Relaxed point defects in OAl2C7Si6 (Pmc21)

Each is one defect in a periodic cell, named by the atoms that it adds and removes. Nearby atoms may have rearranged, and its site needn't be the most stable one. Unless it was free, the lattice is the bulk crystal's, which may come from another functional.

O in place of one Al atom (Al23C84O13Si72, charge -1), loosely relaxed in r2SCAN:
192
Lattice="0 0 -10.1225 9.3305 0 -5.0613 0 -21.3961 0" pbc="T T T"
Al 6.402 -20.46 -13.341
Si 7.8 -17.769 -13.276
Si 6.225 -15.132 -13.265
Si 7.773 -12.467 -13.263
Si 6.219 -9.815 -13.26
Si 7.774 -7.161 -13.255
Si 6.221 -4.514 -13.251
Al 7.84 -1.871 -13.326
C 8.032 -19.585 -12.703
O 6.257 -0.866 -12.722
C 6.231 -16.914 -12.633
C 4.669 -14.252 -12.635
C 7.774 -14.24 -12.637
C 6.219 -11.592 -12.633
C 4.663 -8.942 -12.632
C 7.774 -8.942 -12.631
C 6.215 -6.296 -12.628
C 4.667 -3.651 -12.612
C 7.765 -3.679 -12.612
Al 1.504 -19.55 -10.866
Al 4.66 -19.548 -10.813
Al 3.097 -0.953 -10.796
Al 6.232 -0.951 -10.803
Al 7.817 -19.547 -10.735
Si 3.107 -16.899 -10.73
Si 6.222 -16.89 -10.73
Si 1.556 -14.238 -10.735
Si 4.663 -14.238 -10.731
Si 7.773 -14.233 -10.732
Si 3.11 -11.582 -10.731
Si 6.218 -11.58 -10.73
Si 1.555 -8.923 -10.728
Si 4.664 -8.924 -10.729
Si 7.774 -8.922 -10.728
Si 3.111 -6.261 -10.724
Si 6.218 -6.262 -10.725
Si 1.553 -3.597 -10.727
Si 4.665 -3.593 -10.731
Si 7.772 -3.594 -10.733
O 3.071 -20.531 -10.209
O 6.199 -20.532 -10.192
C 1.551 -1.808 -10.199
C 4.664 -1.787 -10.205
C 7.77 -1.803 -10.18
C 1.551 -17.756 -10.096
C 4.665 -17.75 -10.091
C 7.778 -17.719 -10.095
C 0 -15.108 -10.111
C 3.109 -15.115 -10.107
C 6.217 -15.11 -10.107
C 1.555 -12.46 -10.105
C 4.664 -12.46 -10.104
C 7.773 -12.457 -10.104
C 0 -9.805 -10.102
C 3.11 -9.807 -10.102
C 6.219 -9.805 -10.101
C 4.665 -7.151 -10.098
C 1.556 -7.15 -10.098
C 7.774 -7.148 -10.098
C 0 -4.491 -10.089
C 3.112 -4.486 -10.093
C 6.217 -4.485 -10.092
Al 2.929 -20.46 -8.278
Al 6.144 -20.449 -8.272
Al 1.491 -1.871 -8.265
Al 4.639 -1.856 -8.281
Al 7.779 -1.865 -8.271
O 0 -19.948 -8.2
Si 1.53 -17.769 -8.214
Si 4.638 -17.806 -8.212
Si 7.762 -17.793 -8.226
Si 0 -15.112 -8.209
Si 3.106 -15.132 -8.203
Si 6.213 -15.139 -8.203
Si 1.556 -12.467 -8.201
Si 4.664 -12.474 -8.2
Si 7.774 -12.475 -8.202
Si 0 -9.813 -8.198
Si 3.111 -9.815 -8.198
Si 6.221 -9.816 -8.198
Si 1.556 -7.161 -8.193
Si 4.667 -7.163 -8.194
Si 7.775 -7.159 -8.194
Si 0 -4.516 -8.184
Si 3.11 -4.514 -8.19
Si 6.22 -4.506 -8.19
C 4.535 -19.618 -7.68
C 7.72 -19.586 -7.746
O 3.073 -0.866 -7.661
O 6.2 -0.854 -7.655
C 1.298 -19.583 -7.643
C 0 -16.873 -7.575
C 3.098 -16.913 -7.571
C 6.203 -16.921 -7.573
C 4.662 -14.251 -7.574
C 7.771 -14.254 -7.576
C 1.556 -14.24 -7.576
C -0.001 -11.591 -7.572
C 3.111 -11.592 -7.573
C 6.22 -11.595 -7.572
C 1.556 -8.941 -7.57
C 4.667 -8.943 -7.571
C 7.775 -8.941 -7.57
C 0 -6.298 -7.565
C 3.115 -6.296 -7.567
C 6.219 -6.29 -7.567
C 1.566 -3.68 -7.551
C 4.664 -3.651 -7.551
O 0 -1.113 -7.569
C 7.773 -3.66 -7.546
Al 4.671 -19.548 -5.75
Al 7.826 -19.549 -5.807
Al 0 -0.972 -5.773
Al 1.515 -19.547 -5.676
Si 0 -16.87 -5.675
Si 3.108 -16.89 -5.669
Si 6.223 -16.899 -5.67
Si 1.557 -14.233 -5.671
Si 4.666 -14.238 -5.67
Si 7.774 -14.238 -5.673
Si 0 -11.581 -5.668
Si 3.112 -11.58 -5.669
Si 6.22 -11.581 -5.669
Si 1.555 -8.922 -5.667
Si 4.666 -8.924 -5.668
Si 7.775 -8.923 -5.667
Si 0 -6.261 -5.663
Si 3.112 -6.262 -5.664
Si 6.219 -6.261 -5.663
Si 1.558 -3.595 -5.672
Si 4.666 -3.593 -5.67
Si 7.777 -3.597 -5.666
Al 3.098 -0.952 -5.741
Al 6.233 -0.954 -5.735
O 0.002 -20.552 -5.097
O 3.132 -20.534 -5.13
O 6.261 -20.531 -5.149
C 1.56 -1.803 -5.119
C 4.666 -1.787 -5.144
C 7.779 -1.809 -5.137
C 7.779 -17.756 -5.035
C 1.553 -17.72 -5.033
C 4.666 -17.749 -5.03
C 0 -15.098 -5.045
C 3.113 -15.11 -5.045
C 6.222 -15.115 -5.046
C 1.557 -12.457 -5.043
C 4.666 -12.46 -5.042
C 7.775 -12.46 -5.044
C 0 -9.805 -5.041
C 3.111 -9.805 -5.041
C 6.22 -9.806 -5.041
C 4.666 -7.151 -5.037
C 1.556 -7.148 -5.036
C 7.775 -7.15 -5.036
C 0 -4.484 -5.03
C 3.114 -4.485 -5.031
C 6.218 -4.486 -5.032
Al 3.186 -20.449 -3.21
Si 1.569 -17.794 -3.163
Si 4.692 -17.806 -3.152
Al 1.553 -1.865 -3.21
Al 4.693 -1.856 -3.22
Al 0.001 -20.468 -3.147
Si -0.001 -15.137 -3.142
Si 3.117 -15.139 -3.141
Si 1.555 -12.475 -3.14
Si 4.666 -12.474 -3.139
Si 0 -9.816 -3.137
Si 3.109 -9.817 -3.137
Si 1.556 -7.159 -3.133
Si 4.664 -7.162 -3.133
Si 0 -4.507 -3.128
Si 3.111 -4.506 -3.129
C 1.612 -19.586 -2.681
C 4.796 -19.617 -2.621
O 0.001 -0.894 -2.619
O 3.132 -0.854 -2.593
C 0 -16.917 -2.515
C 3.127 -16.921 -2.511
C 1.558 -14.255 -2.515
C 0 -11.596 -2.511
C 3.11 -11.596 -2.512
C 1.555 -8.941 -2.509
C 0 -6.291 -2.505
C 3.111 -6.29 -2.505
C 1.558 -3.661 -2.485
Si 0 -16.895 -0.611
Si 0 -11.581 -0.608
Si 0 -6.262 -0.601
Al -0.001 -0.921 -0.648
O -0.001 -20.537 -0.51

O in place of one Al atom (Al23C84O13Si72, charge -3), loosely relaxed in r2SCAN:
192
Lattice="0 0 -10.1225 9.3305 0 -5.0613 0 -21.3961 0" pbc="T T T"
Al 6.223 -20.462 -13.31
Al 9.323 -20.494 -13.286
Si 7.775 -17.789 -13.27
Si 6.226 -15.123 -13.262
Si 7.781 -12.474 -13.258
Si 6.227 -9.82 -13.253
Si 9.329 -9.821 -13.255
Si 6.216 -4.498 -13.252
Si 9.329 -4.492 -13.257
Al 7.829 -1.832 -13.28
Si 7.779 -7.152 -13.249
C 7.772 -19.552 -12.744
O 6.193 -0.854 -12.676
C 6.229 -16.879 -12.632
C 4.668 -14.24 -12.633
C 7.783 -14.241 -12.633
C 6.227 -11.598 -12.629
C 4.676 -8.958 -12.625
C 7.779 -8.944 -12.627
C 6.222 -6.296 -12.622
C 4.653 -3.668 -12.603
C 7.768 -3.665 -12.609
O 9.087 -0.733 -12.597
Al 3.131 -0.902 -10.915
Al 1.556 -19.565 -10.799
Al 4.678 -19.521 -10.791
Al 7.776 -19.545 -10.817
Si 1.554 -3.596 -10.806
Si 3.114 -16.887 -10.732
Si 6.229 -16.875 -10.734
Si 1.559 -14.234 -10.731
Si 4.669 -14.233 -10.73
Si 7.783 -14.233 -10.73
Si 3.113 -11.579 -10.727
Si 6.225 -11.582 -10.726
Si 1.555 -8.922 -10.725
Si 4.67 -8.926 -10.723
Si 7.775 -8.921 -10.723
Si 3.11 -6.27 -10.725
Si 6.216 -6.255 -10.717
Si 9.328 -6.259 -10.722
Si 4.64 -3.592 -10.722
Si 7.759 -3.595 -10.733
Al 6.155 -0.986 -10.726
O 3.135 -20.503 -10.188
O 6.217 -20.528 -10.179
O 9.325 -20.506 -10.195
C 7.742 -1.821 -10.208
C 1.561 -17.74 -10.094
C 4.675 -17.705 -10.092
C 7.778 -17.727 -10.093
C 0.007 -15.102 -10.104
C 3.112 -15.099 -10.104
C 6.228 -15.09 -10.103
C 1.558 -12.455 -10.101
C 4.668 -12.455 -10.1
C 7.782 -12.456 -10.099
C 0.001 -9.809 -10.097
C 3.112 -9.808 -10.097
C 6.225 -9.814 -10.096
C 1.551 -7.159 -10.094
C 4.668 -7.165 -10.091
C 7.772 -7.158 -10.093
C 0.005 -4.469 -10.091
C 3.091 -4.512 -10.08
C 6.204 -4.49 -10.089
C 9.308 -4.505 -10.097
C 4.572 -1.815 -10.14
Al 3.789 -2.096 -8.368
Al 9.306 -20.443 -8.283
Al 7.69 -1.829 -8.29
Al 6.232 -20.455 -8.221
Al 3.16 -20.43 -8.224
Si 1.559 -17.807 -8.209
Si 4.688 -17.757 -8.211
Si 7.779 -17.775 -8.207
Si 0.006 -15.134 -8.199
Si 3.111 -15.129 -8.199
Si 6.23 -15.114 -8.2
Si 1.557 -12.471 -8.197
Si 4.668 -12.472 -8.197
Si 7.785 -12.472 -8.196
Si 3.113 -9.82 -8.193
Si 6.227 -9.83 -8.192
Si 1.548 -7.186 -8.191
Si 4.682 -7.191 -8.187
Si 7.766 -7.167 -8.187
Si 3.112 -4.659 -8.168
Si 6.188 -4.476 -8.185
Si 9.305 -4.54 -8.205
O 2.022 -2.512 -8.172
C 1.56 -19.584 -7.684
C 4.702 -19.495 -7.688
C 7.783 -19.525 -7.673
O 9.15 -0.778 -7.736
C 0.008 -16.898 -7.572
C 3.112 -16.89 -7.572
C 6.234 -16.861 -7.57
C 1.558 -14.239 -7.573
C 4.667 -14.238 -7.573
C 7.789 -14.237 -7.572
C 0.001 -11.596 -7.568
C 3.113 -11.595 -7.568
C 6.227 -11.604 -7.568
C 1.549 -8.964 -7.565
C 4.678 -8.97 -7.564
C 7.772 -8.955 -7.565
C 0.009 -6.295 -7.563
C 6.217 -6.295 -7.565
C 9.309 -6.325 -7.559
C 4.605 -3.717 -7.551
O 6.411 -0.733 -7.58
C 3.118 -6.403 -7.548
C 1.609 -3.742 -7.525
C 7.763 -3.647 -7.544
O 3.439 -0.59 -7.463
Al 1.559 -19.552 -5.757
Al 4.674 -19.527 -5.769
Al 0.011 -1.002 -5.751
Al 6.219 -0.982 -5.788
Al 9.284 -0.933 -5.782
Al 7.771 -19.53 -5.746
Si 0.006 -16.892 -5.67
Si 3.115 -16.889 -5.669
Si 6.227 -16.876 -5.67
Si 1.559 -14.235 -5.67
Si 4.669 -14.232 -5.669
Si 7.783 -14.234 -5.669
Si 0.003 -11.579 -5.665
Si 3.113 -11.579 -5.665
Si 6.227 -11.582 -5.665
Si 1.554 -8.925 -5.661
Si 4.674 -8.929 -5.662
Si 7.778 -8.919 -5.661
Si 3.115 -6.282 -5.65
Si 6.223 -6.255 -5.661
Si 9.328 -6.246 -5.659
Si 4.656 -3.601 -5.685
Si 7.776 -3.57 -5.657
Al 3.107 -0.973 -5.733
Si 1.561 -3.58 -5.595
O 3.128 -20.482 -5.12
O 6.212 -20.515 -5.123
O 9.314 -20.517 -5.122
C 4.682 -1.835 -5.137
C 7.775 -1.791 -5.077
C 1.56 -17.74 -5.028
C 4.675 -17.722 -5.025
C 7.778 -17.719 -5.028
C 0.007 -15.102 -5.043
C 3.114 -15.1 -5.043
C 6.226 -15.091 -5.041
C 1.559 -12.455 -5.04
C 4.669 -12.454 -5.039
C 7.782 -12.457 -5.038
C 0 -9.809 -5.034
C 3.113 -9.808 -5.036
C 6.227 -9.812 -5.033
C 1.551 -7.162 -5.028
C 4.676 -7.167 -5.028
C 7.778 -7.152 -5.029
C 3.125 -4.522 -5.025
C 6.22 -4.493 -5.032
C 1.557 -1.798 -4.992
Al 3.148 -20.423 -3.228
Al 4.696 -1.867 -3.239
Si 1.56 -17.812 -3.143
Si 4.681 -17.784 -3.142
Si 0.011 -15.131 -3.139
Si 3.113 -15.133 -3.139
Si 1.561 -12.469 -3.136
Si 4.668 -12.471 -3.135
Si 0.001 -9.814 -3.131
Si 3.114 -9.814 -3.132
Si 1.551 -7.161 -3.124
Si 4.677 -7.174 -3.126
Si 3.114 -4.552 -3.143
Al 1.511 -1.894 -2.923
O 3.329 -0.752 -2.676
C 1.561 -19.605 -2.612
C 4.687 -19.546 -2.596
C 1.548 -3.841 -2.552
C 0.014 -16.892 -2.51
C 3.114 -16.899 -2.51
C 1.562 -14.238 -2.512
C 0.006 -11.592 -2.508
C 3.115 -11.592 -2.507
C 1.557 -8.95 -2.504
C 3.128 -6.336 -2.499
C 1.548 -1.787 -0.845
Si 0.007 -16.89 -0.609
Si 0.004 -11.579 -0.605

O in place of one Al atom (Al23C84O13Si72, charge -5), loosely relaxed in r2SCAN:
192
Lattice="0 0 -10.1225 9.3305 0 -5.0613 0 -21.3961 0" pbc="T T T"
C 9.314 -4.521 -15.151
O 8.014 -20.903 -14.367
Al 6.532 -20.464 -13.446
Si 6.229 -15.112 -13.265
Si 7.787 -12.472 -13.259
Si 6.223 -9.812 -13.26
Si 7.77 -7.158 -13.255
Si 6.206 -4.509 -13.254
Al 7.757 -1.862 -13.305
Si 9.316 -4.507 -13.249
Si 7.76 -17.835 -13.125
O 6.208 -0.913 -12.688
C 6.209 -16.833 -12.631
C 4.677 -14.206 -12.639
C 7.791 -14.222 -12.627
C 6.231 -11.578 -12.633
C 4.664 -8.94 -12.633
C 7.778 -8.942 -12.632
C 6.208 -6.307 -12.629
C 9.326 -6.307 -12.628
C 4.652 -3.662 -12.612
C 7.75 -3.706 -12.606
O 9.302 -1.168 -12.614
C 7.375 -19.346 -12.173
Al 5.487 -19.316 -11.247
Al 1.724 -19.518 -10.89
Al 6.211 -0.923 -10.771
Al 9.311 -0.917 -10.805
Si 3.173 -16.923 -10.748
Si 6.287 -16.842 -10.715
Si 1.576 -14.263 -10.73
Si 4.683 -14.228 -10.735
Si 7.8 -14.221 -10.723
Si 3.118 -11.581 -10.732
Si 6.229 -11.573 -10.729
Si 1.558 -8.92 -10.73
Si 4.663 -8.915 -10.729
Si 7.776 -8.915 -10.728
Si 6.21 -6.251 -10.726
Si 9.324 -6.253 -10.725
Si 3.096 -6.24 -10.723
Si 4.642 -3.575 -10.73
Si 7.759 -3.581 -10.73
Si 1.5 -3.536 -10.701
Al 3.029 -0.916 -10.74
Al 7.946 -19.506 -10.434
O 2.972 -20.62 -10.157
C 4.625 -1.806 -10.212
C 7.75 -1.83 -10.182
O 6.255 -20.613 -10.061
C 1.616 -17.734 -10.093
C 4.76 -17.749 -10.147
C 0.016 -15.114 -10.092
C 3.144 -15.102 -10.117
C 6.243 -15.052 -10.093
C 1.567 -12.459 -10.106
C 4.675 -12.438 -10.105
C 7.788 -12.431 -10.1
C 0.005 -9.806 -10.103
C 3.111 -9.803 -10.105
C 6.221 -9.795 -10.102
C 1.551 -7.158 -10.099
C 7.768 -7.15 -10.098
C 4.654 -7.148 -10.1
C 3.082 -4.479 -10.093
C 6.197 -4.496 -10.094
C 9.321 -4.501 -10.091
C 1.466 -1.787 -10.119
C 7.843 -17.589 -9.977
Al 2.994 -20.386 -8.325
Si 4.678 -17.839 -8.253
Al 4.646 -1.834 -8.279
Al 6.174 -20.437 -8.214
Si 1.533 -17.888 -8.204
Si 0.011 -15.15 -8.191
Si 3.125 -15.153 -8.216
Si 6.236 -15.144 -8.19
Si 1.567 -12.481 -8.202
Si 4.676 -12.477 -8.202
Si 7.787 -12.478 -8.197
Si 0.005 -9.815 -8.198
Si 3.115 -9.816 -8.201
Si 6.225 -9.815 -8.198
Si 1.554 -7.156 -8.195
Si 4.662 -7.158 -8.197
Si 7.772 -7.153 -8.194
Si 3.102 -4.503 -8.19
Si 6.21 -4.497 -8.195
Si 9.323 -4.495 -8.19
Al 1.519 -1.859 -8.19
Al 7.804 -1.836 -8.249
Si 7.806 -17.767 -8.15
C 1.441 -19.6 -7.684
C 4.595 -19.584 -7.701
C 7.762 -19.563 -7.705
C 0.009 -16.884 -7.551
C 3.126 -16.897 -7.611
C 1.571 -14.235 -7.577
C 4.679 -14.234 -7.577
C 7.794 -14.238 -7.565
C 0.013 -11.584 -7.571
C 3.12 -11.585 -7.575
C 6.231 -11.586 -7.573
C 1.559 -8.941 -7.572
C 4.669 -8.943 -7.573
C 7.779 -8.941 -7.571
C 3.112 -6.303 -7.567
C 6.213 -6.3 -7.569
C 9.328 -6.298 -7.568
C 7.764 -3.685 -7.562
O 3.112 -0.89 -7.639
O 6.205 -0.89 -7.648
C 6.232 -16.899 -7.548
C 1.557 -3.711 -7.54
C 4.656 -3.659 -7.548
Al 1.494 -19.547 -5.81
Al 4.594 -19.533 -5.78
Al 7.879 -19.688 -5.656
Si 0.036 -16.858 -5.658
Si 3.122 -16.879 -5.719
Si 7.798 -14.253 -5.663
Si 1.577 -14.224 -5.673
Si 4.686 -14.246 -5.676
Si 0.012 -11.573 -5.667
Si 3.122 -11.579 -5.671
Si 6.233 -11.584 -5.669
Si 1.557 -8.918 -5.669
Si 4.667 -8.922 -5.668
Si 7.778 -8.923 -5.667
Si 3.106 -6.255 -5.662
Si 6.209 -6.265 -5.664
Si 9.328 -6.26 -5.663
Si 1.547 -3.592 -5.669
Si 4.652 -3.588 -5.658
Si 7.763 -3.626 -5.68
Al 3.094 -0.944 -5.743
Al 6.215 -0.947 -5.697
Si 6.252 -16.932 -5.648
O 5.993 -20.565 -5.34
O 3.072 -20.564 -5.175
C 1.551 -1.831 -5.151
C 1.577 -17.696 -5.057
C 4.661 -17.7 -5.077
C 3.127 -15.081 -5.054
C 7.731 -1.923 -5.132
C 4.639 -1.826 -5.121
Al 9.182 -0.677 -5.106
O 0.09 -20.568 -5.041
C 7.797 -17.815 -4.953
C 0.031 -15.057 -5.032
C 6.244 -15.102 -5.044
C 7.788 -12.453 -5.041
C 1.57 -12.436 -5.043
C 4.679 -12.447 -5.047
C 0.004 -9.796 -5.04
C 3.115 -9.802 -5.044
C 6.224 -9.805 -5.042
C 1.551 -7.154 -5.039
C 4.658 -7.163 -5.038
C 7.77 -7.161 -5.038
C 3.099 -4.504 -5.023
C 6.199 -4.522 -5.034
Al 3.159 -20.44 -3.268
Si 1.602 -17.777 -3.188
Si 4.683 -17.81 -3.224
Al 1.508 -1.833 -3.22
Al 4.658 -1.826 -3.188
Si 0.021 -15.144 -3.125
Si 3.14 -15.134 -3.148
Si 1.569 -12.477 -3.138
Si 4.674 -12.462 -3.142
Si 0.004 -9.814 -3.136
Si 3.112 -9.811 -3.14
Si 1.552 -7.151 -3.135
Si 4.656 -7.156 -3.134
Si 3.093 -4.488 -3.121
C 4.778 -19.642 -2.876
Al 0.087 -20.48 -2.836
O -0.001 -0.918 -2.765
C 1.691 -19.497 -2.711
O 3.081 -0.863 -2.588
C 0.042 -16.893 -2.464
C 3.151 -16.886 -2.532
C 1.578 -14.237 -2.511
C 0.011 -11.587 -2.51
C 3.117 -11.577 -2.513
C 1.558 -8.937 -2.512
C 3.103 -6.292 -2.504
C 1.541 -3.65 -2.474
O 0.244 -20.523 -0.858
Si 0.037 -16.945 -0.562
Si 0.012 -11.588 -0.606

O in place of one Al atom (Al23C84O13Si72, charge -2, atomic moments summing to 0.5 μB), loosely relaxed in r2SCAN:
192
Lattice="0 0 -10.1225 9.3305 0 -5.0613 0 -21.3961 0" pbc="T T T"
C 9.326 -4.485 -15.142
Al 6.221 -20.459 -13.315
Al 9.322 -20.487 -13.291
Si 7.775 -17.785 -13.27
Si 6.224 -15.125 -13.259
Si 7.779 -12.474 -13.254
Si 9.328 -9.823 -13.25
Al 7.827 -1.834 -13.285
Si 6.226 -9.818 -13.25
Si 7.777 -7.157 -13.244
Si 6.219 -4.501 -13.249
Si 9.32 -4.504 -13.25
C 7.769 -19.555 -12.752
O 6.179 -0.858 -12.678
C 6.226 -16.886 -12.63
C 4.668 -14.241 -12.63
C 7.78 -14.242 -12.631
C 6.225 -11.594 -12.625
C 4.672 -8.949 -12.621
C 7.778 -8.942 -12.621
C 6.222 -6.291 -12.618
C 4.658 -3.66 -12.601
C 7.769 -3.662 -12.607
O 9.087 -0.734 -12.618
C 1.548 -1.852 -10.899
Al 3.148 -0.906 -10.934
Al 1.554 -19.55 -10.805
Al 4.674 -19.525 -10.786
Al 7.772 -19.539 -10.825
Al 9.328 -0.982 -10.837
Si 3.113 -16.884 -10.73
Si 6.227 -16.877 -10.731
Si 1.559 -14.232 -10.727
Si 4.669 -14.233 -10.726
Si 7.782 -14.233 -10.728
Si 3.114 -11.58 -10.722
Si 6.226 -11.583 -10.722
Si 1.555 -8.927 -10.72
Si 4.671 -8.931 -10.719
Si 7.778 -8.922 -10.718
Si 3.115 -6.285 -10.723
Si 6.219 -6.257 -10.713
Si 1.56 -3.655 -10.74
Si 4.647 -3.602 -10.722
Si 7.761 -3.592 -10.731
Al 6.159 -0.978 -10.727
O 3.107 -20.537 -10.194
O 6.216 -20.535 -10.18
O 9.324 -20.513 -10.2
C 4.572 -1.819 -10.15
C 7.746 -1.815 -10.208
C 1.56 -17.738 -10.091
C 4.672 -17.713 -10.091
C 7.777 -17.732 -10.09
C 0.006 -15.101 -10.101
C 3.112 -15.099 -10.101
C 6.227 -15.094 -10.101
C 1.558 -12.454 -10.096
C 4.669 -12.454 -10.096
C 7.782 -12.456 -10.096
C 0.001 -9.808 -10.092
C 3.112 -9.807 -10.091
C 6.226 -9.811 -10.092
C 1.552 -7.16 -10.088
C 4.671 -7.166 -10.088
C 7.775 -7.151 -10.089
C 3.105 -4.531 -10.072
C 6.208 -4.487 -10.085
C 9.32 -4.49 -10.096
Al 3.793 -2.104 -8.38
Al 9.31 -20.43 -8.293
O 2.003 -2.531 -8.272
Al 7.693 -1.832 -8.295
Al 6.237 -20.454 -8.224
Al 3.155 -20.431 -8.225
Si 1.559 -17.802 -8.207
Si 4.685 -17.758 -8.211
Si 7.78 -17.775 -8.204
Si 0.005 -15.131 -8.197
Si 3.112 -15.128 -8.196
Si 6.23 -15.116 -8.197
Si 1.557 -12.471 -8.193
Si 4.669 -12.471 -8.192
Si 7.785 -12.471 -8.193
Si 3.113 -9.822 -8.188
Si 6.23 -9.828 -8.189
Si 1.548 -7.19 -8.184
Si 4.685 -7.196 -8.183
Si 7.769 -7.16 -8.185
Si 3.12 -4.669 -8.163
Si 6.187 -4.478 -8.181
Si 9.299 -4.512 -8.198
C 1.559 -19.585 -7.687
C 4.702 -19.507 -7.695
C 7.788 -19.535 -7.668
O 9.225 -0.801 -7.735
C 0.006 -16.898 -7.57
C 3.113 -16.893 -7.569
C 6.233 -16.869 -7.568
C 1.558 -14.24 -7.57
C 4.669 -14.239 -7.569
C 7.787 -14.237 -7.569
C 0 -11.595 -7.564
C 3.114 -11.595 -7.564
C 6.229 -11.599 -7.563
C 1.549 -8.963 -7.56
C 4.68 -8.968 -7.56
C 7.777 -8.944 -7.56
C 0.008 -6.294 -7.556
C 6.218 -6.289 -7.561
C 9.321 -6.297 -7.558
C 1.609 -3.733 -7.564
O 6.432 -0.734 -7.581
C 3.12 -6.402 -7.541
C 4.603 -3.71 -7.548
C 7.761 -3.639 -7.54
O 3.418 -0.607 -7.484
Al 1.558 -19.542 -5.764
Al 4.679 -19.522 -5.776
Al 6.223 -0.973 -5.788
Al 9.261 -0.939 -5.809
Al 7.775 -19.53 -5.743
Si 0.004 -16.889 -5.668
Si 3.115 -16.888 -5.666
Si 6.227 -16.877 -5.668
Si 1.559 -14.235 -5.667
Si 4.669 -14.233 -5.666
Si 7.782 -14.233 -5.666
Si 0.003 -11.581 -5.661
Si 3.113 -11.58 -5.661
Si 6.226 -11.583 -5.66
Si 1.554 -8.926 -5.657
Si 4.672 -8.93 -5.657
Si 7.778 -8.923 -5.656
Si 0.001 -6.259 -5.654
Si 6.223 -6.257 -5.657
Si 9.328 -6.26 -5.654
Si 4.656 -3.596 -5.681
Si 7.773 -3.577 -5.654
Al 3.124 -0.951 -5.748
Si 3.114 -6.283 -5.644
Si 1.565 -3.573 -5.631
O 3.128 -20.492 -5.127
O 6.215 -20.522 -5.126
C 1.559 -1.789 -5.066
C 4.683 -1.826 -5.137
C 7.777 -1.798 -5.081
C 1.559 -17.74 -5.026
C 4.674 -17.729 -5.022
C 7.781 -17.724 -5.027
C 0.006 -15.103 -5.04
C 3.114 -15.102 -5.039
C 6.225 -15.095 -5.039
C 1.559 -12.455 -5.035
C 4.668 -12.454 -5.034
C 7.781 -12.456 -5.034
C 0.002 -9.807 -5.03
C 3.112 -9.806 -5.031
C 6.226 -9.81 -5.03
C 1.551 -7.157 -5.024
C 4.674 -7.162 -5.024
C 7.777 -7.152 -5.026
C 3.117 -4.51 -5.022
C 6.219 -4.49 -5.029
Al 3.138 -20.414 -3.239
Al 4.7 -1.865 -3.242
Si 1.559 -17.804 -3.143
Si 4.678 -17.788 -3.139
Si 0.01 -15.128 -3.136
Si 3.114 -15.132 -3.136
Si 1.56 -12.469 -3.132
Si 4.668 -12.47 -3.131
Si 0.002 -9.814 -3.127
Si 3.113 -9.814 -3.127
Si 1.552 -7.159 -3.123
Si 4.676 -7.169 -3.125
Si 3.125 -4.526 -3.137
Al 1.531 -1.839 -3.075
O 3.237 -0.788 -2.692
C 1.56 -19.605 -2.615
C 4.679 -19.565 -2.591
C 0.012 -16.893 -2.508
C 3.113 -16.903 -2.508
C 1.562 -14.239 -2.508
C 0.005 -11.589 -2.503
C 3.114 -11.59 -2.502
C 1.556 -8.942 -2.499
C 3.119 -6.311 -2.5
C 1.551 -3.751 -2.513
Si 0.007 -16.886 -0.607
Si 0.003 -11.58 -0.6
O 0.009 -20.549 -0.069
